Relaxed structures from a DFT study of an O vacancy near the interface of amorphous Al2O3 on amorphous InGaZn4O7

They can include metastable forms and reference structures, such as a clean host or a free molecule. Learned potentials proposed many of the starting structures, and made any amorphous part.

A reaction's end (Al52Ga11H2In11O154Zn44), relaxed in r2SCAN:
274
Lattice="11 0 0 0 11 0 0 0 25.5228" pbc="T T T"
Al 3.625 1.368 0.049
Zn 3.572 4.413 0.054
Zn 0.556 1.34 0.228
O 5.531 3.919 0.17
O 8.558 7.75 0.159
Al 10.683 4.583 0.368
Zn 2.225 6.999 0.424
Zn 5.086 8.636 0.392
Ga 6.647 0.502 0.519
Zn 10.508 7.911 0.459
O 7.006 9.732 0.579
In 7.555 5.808 0.673
O 3.209 8.859 0.804
Zn 8.617 2.3 1.43
O 2.987 5.607 1.445
O 6.004 7.196 1.427
O 3.958 1.884 1.704
O 10.418 1.555 1.839
O 6.876 1.367 2.12
O 7.762 3.977 2.068
O 0.876 7.606 2.092
In 7.748 8.445 2.118
O 10.852 4.473 2.155
In 5.702 3.199 2.282
Zn 4.46 6.519 2.396
O 8.681 6.587 2.548
Zn 1.353 5.697 2.6
Zn 2.368 8.906 2.659
Zn 10.739 10.887 2.805
O 9.546 9.358 2.93
O 1.679 10.687 3.004
Ga 3.05 0.954 3.051
Zn 0.331 2.769 3.176
O 4.868 4.877 3.328
Zn 10.487 7.688 3.547
In 8.943 4.816 3.647
O 3.795 7.906 3.63
O 6.951 9.585 3.638
Zn 6.31 0.623 3.85
O 2.162 2.434 3.801
O 4.407 10.979 3.805
O 5.497 2.513 4.377
Zn 5.275 8.945 4.445
O 1.958 5.462 4.451
Ga 8.648 10.016 4.582
O 10.195 3.35 4.71
In 3.426 3.838 4.681
O 10.285 0.156 4.783
Zn 5.739 5.745 4.842
O 0.92 8.356 4.853
O 9.966 6.282 5.024
Zn 2.607 7.298 5.09
O 7.677 0.44 5.337
O 7.568 5.016 5.285
Zn 0.983 10.29 5.29
O 6.353 7.386 5.557
Zn 4.305 0.518 5.683
In 0.381 4.814 5.747
O 8.935 8.618 5.741
Zn 9.442 1.582 5.895
Ga 8.123 6.863 5.919
O 4.657 4.652 6.101
O 2.457 0.229 6.162
In 6.461 3.229 6.182
O 5.077 9.761 6.2
O 1.855 3.58 6.627
In 10.733 7.916 6.621
O 3.278 7.732 6.836
Zn 6.665 10.804 6.901
O 5.408 1.454 7.012
Zn 1.554 1.65 6.995
O 8.21 2.452 7.14
Zn 5.393 8.166 7.25
O 0.596 6.143 7.434
O 0.773 9.512 7.395
Zn 2.852 9.6 7.404
O 10.732 1.495 7.553
O 8.79 6.919 7.724
Zn 4.705 5.111 7.984
O 6.269 4.024 8.21
Zn 2.369 6.795 8.223
O 6.797 9.584 8.388
Zn 9.725 2.857 8.529
Ga 1.996 3.829 8.493
O 5.624 6.751 8.512
Zn 4.259 1.173 8.551
Zn 0.068 10.851 8.587
O 2.579 2.103 8.822
Zn 7.018 2.336 8.794
Zn 7.32 5.609 8.863
Zn 10.255 5.71 8.94
O 3.873 10.288 8.925
O 3.122 5.127 9.099
In 8.381 8.523 9.221
O 8.815 4.449 9.333
O 0.426 3.982 9.41
O 9.592 10.149 9.69
O 2.346 7.752 9.841
O 5.72 1.325 9.892
Zn 5.739 10.204 10.037
O 8.598 2.015 10.065
O 10.421 7.139 10.24
O 1.203 10.974 10.188
O 7.547 7.038 10.401
Zn 5.547 7.256 10.377
In 2.877 9.607 10.702
Ga 8.607 0.358 10.833
In 2.145 1.702 10.923
Ga 1.066 7.264 11.033
Ga 8.435 3.649 11.108
Zn 3.487 5.061 11.172
O 4.796 8.838 11.245
O 7.295 10.195 11.237
O 6.603 3.838 11.282
Ga 5.413 2.396 11.364
O 3.711 3.132 11.376
Zn 0.42 4.39 11.365
Zn 10.873 10.065 11.385
Zn 8.956 6.899 11.742
O 9.614 4.929 11.826
O 4.958 6.086 11.842
O 3.324 0.286 11.932
O 1.713 5.767 12.024
O 1.17 8.809 12.031
O 9.806 0.417 12.226
O 0.775 2.672 12.179
O 9.326 8.539 12.731
O 5.742 1.357 12.92
O 8.465 2.629 12.874
Zn 6.32 5.027 12.872
Zn 4.771 7.785 12.944
Zn 7.723 9.586 13.022
Ga 10.219 2.014 13.172
Al 4.183 0.544 13.421
O 7.885 6.051 13.661
Zn 10.986 8.574 13.655
Zn 9.611 5.223 13.778
O 3.007 7.525 13.853
Ga 6.989 2.513 14.027
Al 1.982 6.067 13.954
H 5.353 6.147 14.04
Zn 1.756 2.628 14.089
O 6.373 8.342 14.106
Zn 4.602 3.406 14.204
O 2.799 4.447 14.23
O 0.194 6.637 14.179
O 0.34 1.242 14.381
O 3.479 1.79 14.392
O 10.503 3.693 14.386
O 4.229 9.988 14.367
O 7.222 10.658 14.607
H 4.891 6.118 14.681
O 1.217 9.587 14.833
Al 7.561 7.252 14.941
Al 2.856 8.912 14.919
Al 5.817 9.766 15.244
Al 0.372 10.988 15.535
O 7.759 1.963 15.759
O 9.073 7.767 15.832
O 9.699 10.446 15.945
Al 8.114 0.252 15.964
O 4.259 5.782 16.029
O 1.769 6.04 15.971
Al 0.115 6.749 16
Al 10.76 3.759 16.092
Al 2.875 4.501 16.119
O 1.5 3.252 16.232
O 4.72 3.424 16.284
O 6.757 6.437 16.267
O 5.327 0.19 16.564
O 10.121 5.405 16.59
O 3.145 8.404 16.59
Al 5.748 4.995 16.712
O 6.414 8.947 16.719
O 0.921 0.532 17.041
Al 9.704 8.976 16.951
Al 4.865 1.828 17.083
O 7.377 4.238 17.148
O 0.311 8.201 17.082
O 9.837 2.889 17.255
Al 3.403 6.564 17.377
Al 1.629 1.998 17.511
Al 7.942 2.554 17.528
Al 8.64 5.381 17.617
O 7.727 0.059 17.729
Al 6.454 7.493 17.799
Al 1.89 8.699 17.846
O 3.309 1.571 17.923
O 3.002 4.784 17.908
Al 6.059 10.271 17.979
O 6.167 2.338 18.234
O 5.147 6.283 18.299
O 7.822 6.638 18.589
O 2.484 7.278 18.678
O 9.451 9.443 18.66
O 2.226 10.082 18.842
O 1.105 2.943 18.91
O 5.813 8.761 19.027
O 8.776 1.933 19.118
Al 10.211 3.074 19.115
Al 8.921 0.163 19.234
O 9.246 4.615 19.155
Al 3.342 0.386 19.256
O 5.098 0.135 19.356
Al 2.505 4.198 19.47
Al 5.77 3.085 19.759
O 3.957 3.136 20.092
O 6.499 4.679 20.096
O 1.151 5.311 20.079
Al 5.224 5.904 20.077
O 0.73 8.439 20.125
Al 10 8.531 20.06
Al 8.217 5.639 20.194
O 10.674 0.267 20.258
Al 2.024 6.985 20.363
Al 1.189 10.171 20.427
O 9.362 7.014 20.49
O 3.588 5.612 20.626
Al 4.988 8.654 20.593
O 7.742 10.792 20.554
O 2.452 0.455 20.8
Al 6.103 0.349 20.907
O 10.559 3.032 20.948
O 3.273 8.368 21.016
O 5.89 2.071 21.184
O 5.846 7.169 21.163
Al 0.586 4.369 21.433
Al 10.747 1.433 21.679
O 9.536 9.205 21.652
O 5.289 9.979 21.682
Al 4.221 2.654 21.857
O 2.217 3.76 22.044
O 8.39 5.571 22.052
O 1.832 6.647 22.158
Al 9.045 7.322 22.209
Al 8.406 10.484 22.232
O 0.951 10.089 22.365
O 9.227 1.134 22.517
Al 3.295 5.352 22.516
Al 2.348 0.334 22.6
O 3.957 1.159 22.784
O 4.721 4.106 22.809
Al 2.967 8.084 22.786
O 1.065 1.633 22.948
O 6.833 0.326 22.987
O 10.802 4.809 22.976
O 7.627 7.973 22.986
Al 5.978 7.234 23.083
O 4.216 6.845 23.158
O 10.447 7.508 23.295
O 7.558 3.389 23.394
Al 8.966 4.586 23.359
Al 10.623 9.327 23.395
Al 5.062 10.567 23.409
O 3.253 9.856 23.51
Al 7.896 1.667 23.552
Al 0.827 6.361 23.686
Al 1.649 3.277 23.79
O 8.966 9.958 23.904
Al 6.046 4.233 23.997
O 2.282 5.098 24.091
O 5.751 8.871 24.105
O 6.547 5.896 24.197
O 1.941 7.87 24.257
Al 7.7 8.897 24.561
O 3.043 2.758 24.756
Al 2.123 9.585 25.041
O 5.051 0.423 25.091
O 0.409 3.169 25.129
O 9.077 4.729 25.138
O 0.299 9.552 25.105
O 8.014 1.48 25.276
O 0.338 6.15 25.444
O 2.179 0.343 25.502

A reaction's end (Al52Ga11H2In11O154Zn44), relaxed in r2SCAN:
274
Lattice="11 0 0 0 11 0 0 0 25.5228" pbc="T T T"
O 2.179 0.318 0.011
Al 3.621 1.346 0.066
Zn 3.569 4.391 0.053
Zn 0.554 1.318 0.224
O 5.523 3.891 0.173
O 8.561 7.744 0.171
Al 10.69 4.567 0.361
Zn 2.24 6.978 0.4
Zn 10.515 7.899 0.44
Zn 5.088 8.632 0.396
Ga 6.645 0.497 0.523
O 7.004 9.727 0.586
In 7.562 5.807 0.673
O 3.208 8.841 0.797
Zn 8.616 2.301 1.436
O 2.99 5.597 1.443
O 6.011 7.193 1.436
O 3.953 1.876 1.719
O 10.42 1.555 1.843
O 6.869 1.37 2.125
O 7.758 3.981 2.072
O 10.856 4.467 2.15
O 0.876 7.604 2.086
In 7.751 8.447 2.126
In 5.696 3.197 2.283
Zn 4.457 6.521 2.39
Zn 1.353 5.698 2.589
O 8.692 6.593 2.559
Zn 2.361 8.907 2.639
Zn 10.733 10.892 2.809
O 9.547 9.363 2.946
O 1.678 10.685 3.038
Ga 3.05 0.957 3.071
Zn 0.332 2.771 3.178
O 4.863 4.877 3.324
Zn 10.488 7.687 3.53
In 8.943 4.819 3.646
O 3.797 7.918 3.62
O 6.958 9.604 3.638
O 2.159 2.438 3.816
O 4.406 10.989 3.832
Zn 6.31 0.636 3.862
O 5.486 2.521 4.393
O 1.956 5.476 4.448
Zn 5.27 8.974 4.426
Ga 8.649 10.03 4.592
O 10.197 3.367 4.713
In 3.425 3.849 4.682
O 10.286 0.173 4.789
Zn 5.739 5.755 4.825
O 0.918 8.378 4.845
O 9.958 6.305 5.029
Zn 2.604 7.317 5.074
O 7.681 0.461 5.345
O 7.565 5.024 5.279
Zn 1.005 10.32 5.258
O 6.354 7.397 5.528
Zn 4.314 0.533 5.717
In 0.38 4.834 5.746
O 8.918 8.647 5.778
Zn 9.437 1.6 5.899
Ga 8.121 6.873 5.904
O 4.653 4.677 6.099
O 2.457 0.254 6.178
In 6.455 3.256 6.188
O 5.12 9.786 6.192
O 1.85 3.603 6.639
In 10.74 7.945 6.6
O 3.265 7.778 6.821
Zn 6.683 10.829 6.919
Zn 1.55 1.674 7.01
O 5.417 1.481 7.051
O 8.202 2.481 7.139
Zn 5.352 8.176 7.201
O 0.591 6.173 7.425
O 0.755 9.537 7.411
Zn 2.812 9.633 7.436
O 10.726 1.524 7.562
O 8.77 6.908 7.714
Zn 4.694 5.141 7.981
O 6.254 4.057 8.223
Zn 2.362 6.824 8.204
O 6.804 9.668 8.447
Zn 9.704 2.889 8.523
Ga 1.98 3.866 8.503
O 5.619 6.794 8.477
Zn 4.254 1.227 8.584
Zn 0.05 10.884 8.599
Zn 6.99 2.358 8.796
O 2.572 2.149 8.857
Zn 7.304 5.642 8.867
Zn 10.242 5.729 8.93
O 3.87 10.34 8.915
O 3.111 5.166 9.096
In 8.387 8.526 9.143
O 8.793 4.481 9.341
O 0.405 4.024 9.409
O 9.549 10.165 9.682
O 2.347 7.809 9.808
O 5.682 1.43 9.968
O 8.58 2.04 10.036
Zn 5.742 10.298 10.071
O 1.209 0.001 10.197
O 10.412 7.171 10.221
Zn 5.522 7.392 10.305
O 7.527 7.104 10.388
In 2.88 9.663 10.697
Ga 8.595 0.399 10.848
In 2.148 1.735 10.952
Ga 1.068 7.299 10.993
Ga 8.415 3.657 11.105
Zn 3.462 5.135 11.174
O 4.793 8.931 11.239
Zn 10.843 9.995 11.315
Ga 5.398 2.508 11.437
O 6.604 3.925 11.365
Zn 0.387 4.412 11.37
O 7.202 10.402 11.366
O 3.68 3.214 11.453
Zn 8.949 6.933 11.724
O 9.578 4.938 11.833
O 4.897 6.251 11.759
O 3.443 0.368 11.893
O 1.674 5.806 11.99
O 1.191 8.825 12.02
O 9.858 0.373 12.168
O 0.721 2.677 12.161
Zn 6.309 5.313 12.746
O 9.341 8.6 12.67
O 8.448 2.478 12.763
Zn 4.717 7.853 12.928
Zn 7.721 9.58 13.021
Ga 10.19 1.948 13.112
O 5.638 1.712 13.19
Al 4.124 0.599 13.481
O 7.882 6.182 13.595
Zn 10.985 8.622 13.638
H 5.123 4.698 13.73
Zn 9.551 5.233 13.777
O 2.989 7.529 13.843
Al 1.891 6.121 13.925
Zn 1.556 2.66 14.12
Zn 4.248 3.389 14.079
O 0.112 6.669 14.141
O 6.303 8.316 14.105
Ga 7.203 2.442 14.157
O 2.515 4.46 14.232
O 0.213 1.222 14.414
O 3.224 1.743 14.388
O 10.368 3.662 14.385
O 4.211 10.01 14.358
H 7.044 3.959 14.514
O 7.211 10.621 14.617
O 1.225 9.589 14.841
Al 2.858 8.9 14.934
Al 7.527 7.28 14.961
Al 5.786 9.739 15.257
Al 0.361 10.972 15.561
O 7.875 1.839 15.822
O 9.07 7.74 15.849
O 1.687 6.122 15.937
Al 8.123 0.135 16.006
O 5.033 3.164 15.975
O 4.251 5.595 16.033
Al 0.017 6.773 15.973
O 9.71 10.374 15.972
Al 10.669 3.738 16.084
Al 2.661 4.621 16.096
O 1.407 3.279 16.25
O 6.712 6.364 16.204
Al 5.858 4.772 16.253
O 5.344 0.108 16.567
O 10.082 5.389 16.577
O 3.207 8.381 16.584
O 6.437 8.874 16.698
O 0.914 0.552 17.047
Al 4.92 1.77 17.039
Al 9.703 8.935 17
O 7.406 4.17 17.093
O 0.307 8.188 17.082
O 9.833 2.88 17.302
Al 3.543 6.484 17.446
Al 1.639 2.013 17.499
Al 7.965 2.504 17.551
Al 8.631 5.306 17.632
Al 6.442 7.422 17.793
Al 1.919 8.624 17.813
O 7.736 10.975 17.761
O 3.334 1.563 17.866
O 2.974 4.714 17.887
Al 6.083 10.207 17.99
O 6.18 2.296 18.231
O 5.075 6.436 18.417
O 7.818 6.581 18.559
O 2.463 7.2 18.649
O 9.463 9.404 18.696
O 2.221 10.032 18.805
O 1.118 2.898 18.936
O 8.783 1.88 19.134
Al 10.215 3.035 19.139
O 5.924 8.76 19.059
Al 3.333 0.354 19.201
O 9.227 4.569 19.183
O 5.085 0.097 19.331
Al 8.93 0.117 19.264
Al 2.493 4.157 19.471
Al 5.758 3.074 19.733
O 3.951 3.109 20.085
O 6.48 4.668 20.088
O 1.143 5.274 20.083
Al 5.211 5.901 20.108
O 0.74 8.395 20.144
Al 10.013 8.495 20.089
Al 8.194 5.612 20.198
O 10.679 0.231 20.263
Al 2.033 6.947 20.35
Al 1.199 10.134 20.402
O 9.326 6.995 20.495
O 3.577 5.576 20.64
Al 5.026 8.633 20.585
O 7.74 10.772 20.576
O 2.462 0.417 20.765
Al 6.09 0.328 20.868
O 10.56 2.995 20.965
O 3.301 8.333 20.997
O 5.894 2.049 21.16
O 5.86 7.148 21.196
Al 0.584 4.338 21.44
Al 10.753 1.392 21.688
O 9.537 9.185 21.669
O 5.3 9.967 21.679
Al 4.236 2.631 21.846
O 2.211 3.734 22.053
O 8.377 5.544 22.061
O 1.835 6.626 22.154
Al 9.031 7.291 22.221
Al 8.395 10.463 22.248
O 0.962 10.061 22.351
O 9.233 1.108 22.531
Al 3.292 5.327 22.52
Al 2.361 0.305 22.568
O 3.962 1.138 22.768
O 4.724 4.08 22.81
Al 2.972 8.063 22.769
O 1.079 1.595 22.947
O 6.837 0.308 23.021
O 10.797 4.793 22.976
O 7.628 7.95 23.009
Al 5.975 7.216 23.099
O 4.213 6.821 23.168
O 10.444 7.484 23.295
O 7.558 3.365 23.405
Al 8.966 4.561 23.362
Al 10.623 9.306 23.379
Al 5.071 10.56 23.404
O 3.257 9.842 23.502
Al 7.904 1.645 23.566
Al 0.828 6.343 23.678
Al 1.655 3.244 23.789
O 8.97 9.939 23.915
Al 6.044 4.21 24.004
O 2.282 5.075 24.095
O 5.75 8.857 24.111
O 6.541 5.874 24.214
O 1.942 7.856 24.244
Al 7.699 8.887 24.57
O 3.041 2.73 24.763
Al 2.125 9.571 25.027
O 5.046 0.409 25.1
O 0.406 3.147 25.121
O 9.079 4.716 25.142
O 0.303 9.539 25.091
O 8.024 1.468 25.291
O 0.344 6.135 25.441

A reaction's end (Al52Ga11H2In11O154Zn44), relaxed in r2SCAN:
274
Lattice="11 0 0 0 11 0 0 0 25.5228" pbc="T T T"
Zn 3.572 4.409 0.048
Al 3.622 1.364 0.05
Zn 0.557 1.338 0.229
O 5.529 3.91 0.167
O 8.556 7.747 0.159
Al 10.683 4.579 0.366
Zn 2.225 6.992 0.418
Zn 5.084 8.627 0.391
Ga 6.645 0.499 0.52
Zn 10.508 7.903 0.451
O 7.007 9.73 0.581
In 7.555 5.805 0.669
O 3.206 8.852 0.803
Zn 8.616 2.296 1.433
O 2.988 5.603 1.443
O 6.004 7.19 1.429
O 3.956 1.877 1.707
O 10.418 1.551 1.842
O 6.874 1.362 2.124
O 7.759 3.976 2.067
O 0.874 7.6 2.089
In 7.746 8.442 2.119
O 10.852 4.469 2.152
In 5.699 3.195 2.284
Zn 4.459 6.514 2.398
Zn 1.354 5.693 2.599
O 8.688 6.586 2.55
Zn 2.365 8.899 2.659
Zn 10.734 10.884 2.811
O 9.541 9.355 2.938
O 1.676 10.68 3.013
Ga 3.049 0.948 3.055
Zn 0.33 2.768 3.177
O 4.865 4.873 3.334
Zn 10.483 7.679 3.539
In 8.939 4.814 3.648
O 3.793 7.899 3.635
O 6.945 9.568 3.649
O 2.16 2.428 3.804
O 4.405 10.973 3.811
Zn 6.308 0.614 3.852
O 5.494 2.507 4.38
O 1.952 5.457 4.453
Zn 5.27 8.933 4.463
Ga 8.645 10.005 4.591
O 10.192 3.349 4.71
In 3.421 3.834 4.684
O 10.28 0.149 4.79
O 0.919 8.352 4.847
Zn 5.73 5.743 4.852
O 9.96 6.28 5.031
Zn 2.605 7.291 5.095
O 7.669 0.426 5.346
O 7.561 5.013 5.283
Zn 0.987 10.288 5.285
O 6.342 7.377 5.588
Zn 4.303 0.514 5.687
In 0.376 4.811 5.753
O 8.928 8.612 5.76
Zn 9.437 1.574 5.9
Ga 8.118 6.855 5.928
O 4.649 4.646 6.109
O 2.455 0.229 6.169
In 6.455 3.225 6.183
O 5.055 9.747 6.217
O 1.853 3.582 6.635
In 10.737 7.914 6.613
O 3.27 7.717 6.845
Zn 6.654 10.783 6.905
O 5.409 1.443 7.018
Zn 1.548 1.651 6.998
O 8.208 2.453 7.138
Zn 5.385 8.15 7.282
O 0.585 6.144 7.439
O 0.775 9.508 7.392
Zn 2.857 9.593 7.403
O 10.726 1.492 7.558
O 8.765 6.899 7.735
Zn 4.69 5.098 7.995
O 6.258 4.015 8.211
Zn 2.364 6.785 8.235
O 6.783 9.559 8.392
Zn 9.719 2.856 8.532
Ga 1.994 3.829 8.502
Zn 4.257 1.162 8.554
O 5.584 6.736 8.564
Zn 0.061 10.842 8.581
O 2.579 2.1 8.821
Zn 7.013 2.325 8.787
Zn 7.302 5.603 8.863
Zn 10.236 5.712 8.942
O 3.871 10.277 8.938
O 3.115 5.122 9.13
In 8.375 8.506 9.225
O 8.8 4.445 9.336
O 0.413 3.984 9.399
O 9.574 10.147 9.682
O 2.314 7.748 9.846
O 5.716 1.321 9.895
Zn 5.718 10.174 10.039
O 8.584 2.013 10.07
O 10.382 7.144 10.248
O 1.2 10.964 10.182
O 7.522 7.029 10.408
Zn 5.537 7.211 10.447
In 2.867 9.59 10.712
Ga 8.587 0.35 10.825
In 2.147 1.691 10.914
Ga 1.03 7.267 11.037
Ga 8.421 3.651 11.108
Zn 3.475 5.062 11.227
O 7.272 10.192 11.237
O 6.596 3.848 11.3
O 4.776 8.804 11.265
Ga 5.408 2.405 11.353
O 3.707 3.132 11.373
Zn 0.418 4.383 11.353
Zn 10.863 10.072 11.372
O 9.611 4.918 11.819
Zn 8.904 6.899 11.761
O 3.332 0.282 11.92
O 1.693 5.773 12.026
O 4.946 6.067 11.995
O 1.144 8.811 12.034
O 0.762 2.657 12.147
O 9.787 0.41 12.218
O 9.296 8.545 12.742
O 5.742 1.353 12.916
O 8.46 2.62 12.89
Zn 6.303 5 12.941
Zn 4.749 7.78 13.002
Zn 7.697 9.588 13.02
Ga 10.219 2.009 13.146
Al 4.167 0.559 13.418
O 7.879 6.104 13.6
Zn 9.677 5.288 13.742
Zn 10.957 8.598 13.66
O 2.984 7.548 13.848
Ga 6.966 2.453 14.01
Al 1.986 6.079 13.963
Zn 1.731 2.658 14.084
O 6.314 8.308 14.13
Zn 4.589 3.467 14.182
O 2.783 4.456 14.209
O 0.195 6.663 14.187
O 0.321 1.254 14.375
O 3.472 1.828 14.359
O 10.598 3.741 14.357
O 4.203 10.007 14.364
O 7.195 10.627 14.611
O 1.193 9.607 14.831
Al 7.566 7.268 14.925
Al 2.83 8.933 14.912
H 8.509 3.907 15.04
H 8.014 4.457 15.067
Al 5.776 9.752 15.255
Al 0.351 0.008 15.536
O 7.684 1.931 15.774
O 9.071 7.8 15.81
Al 8.077 0.226 15.977
O 4.285 5.796 15.954
O 1.778 6.05 15.967
Al 0.125 6.76 16.009
O 9.682 10.464 15.953
Al 10.787 3.79 16.084
Al 2.912 4.506 16.097
O 1.519 3.263 16.228
O 4.719 3.415 16.269
O 6.827 6.403 16.257
O 5.311 0.171 16.567
O 10.12 5.427 16.598
O 3.138 8.423 16.576
Al 5.726 5.015 16.684
O 6.39 8.925 16.716
Al 9.704 8.984 16.948
O 0.908 0.55 17.036
Al 4.864 1.821 17.075
O 0.311 8.209 17.081
O 9.807 2.923 17.212
O 7.318 4.233 17.241
Al 3.418 6.576 17.317
Al 1.639 2.006 17.497
Al 7.915 2.553 17.537
Al 8.62 5.375 17.616
O 7.71 0.022 17.738
Al 6.468 7.483 17.796
Al 1.893 8.694 17.849
O 3.309 1.567 17.918
O 3.025 4.79 17.885
Al 6.043 10.252 17.986
O 6.154 2.294 18.247
O 5.157 6.285 18.269
O 7.831 6.644 18.599
O 2.507 7.27 18.656
O 9.455 9.434 18.661
O 2.215 10.086 18.835
O 1.099 2.955 18.885
O 5.824 8.746 19.032
O 8.791 1.917 19.085
Al 10.21 3.077 19.092
Al 8.918 0.149 19.231
O 9.245 4.611 19.153
Al 3.334 0.383 19.252
O 5.082 0.108 19.363
Al 2.511 4.208 19.442
Al 5.758 3.086 19.752
O 3.947 3.138 20.081
O 6.493 4.676 20.097
O 1.16 5.308 20.067
Al 5.228 5.91 20.056
O 0.738 8.431 20.11
Al 10.006 8.517 20.057
Al 8.218 5.633 20.195
O 10.67 0.259 20.258
Al 2.042 6.979 20.346
Al 1.185 10.167 20.422
O 9.377 6.999 20.495
O 3.593 5.617 20.613
Al 4.992 8.654 20.593
O 7.738 10.797 20.555
O 2.445 0.454 20.796
Al 6.095 0.347 20.906
O 10.563 3.025 20.93
O 3.275 8.37 21.009
O 5.876 2.069 21.177
O 5.847 7.165 21.159
Al 0.593 4.362 21.419
O 9.534 9.198 21.646
Al 10.744 1.431 21.671
O 5.293 9.974 21.689
Al 4.205 2.656 21.85
O 2.222 3.752 22.04
O 8.385 5.566 22.054
O 1.835 6.643 22.147
Al 9.044 7.316 22.209
Al 8.406 10.482 22.229
O 0.953 10.078 22.36
O 9.227 1.133 22.515
Al 3.299 5.352 22.508
Al 2.345 0.33 22.596
O 3.952 1.158 22.78
O 4.719 4.103 22.805
Al 2.965 8.083 22.778
O 1.062 1.628 22.943
O 6.833 0.326 22.989
O 10.806 4.8 22.964
O 7.627 7.967 22.986
Al 5.978 7.229 23.079
O 4.216 6.846 23.152
O 10.448 7.502 23.293
O 7.559 3.384 23.394
Al 8.97 4.579 23.355
Al 10.623 9.321 23.391
Al 5.062 10.566 23.41
O 3.252 9.854 23.509
Al 7.897 1.663 23.555
Al 0.83 6.356 23.677
Al 1.646 3.274 23.785
O 8.966 9.953 23.899
Al 6.044 4.227 23.994
O 2.283 5.096 24.084
O 5.752 8.867 24.107
O 6.541 5.891 24.197
O 1.942 7.865 24.251
Al 7.698 8.894 24.559
O 3.036 2.753 24.758
Al 2.122 9.58 25.038
O 5.049 0.421 25.092
O 0.405 3.165 25.124
O 9.078 4.728 25.134
O 0.299 9.545 25.101
O 8.014 1.476 25.279
O 0.34 6.144 25.437
O 2.177 0.337 25.506
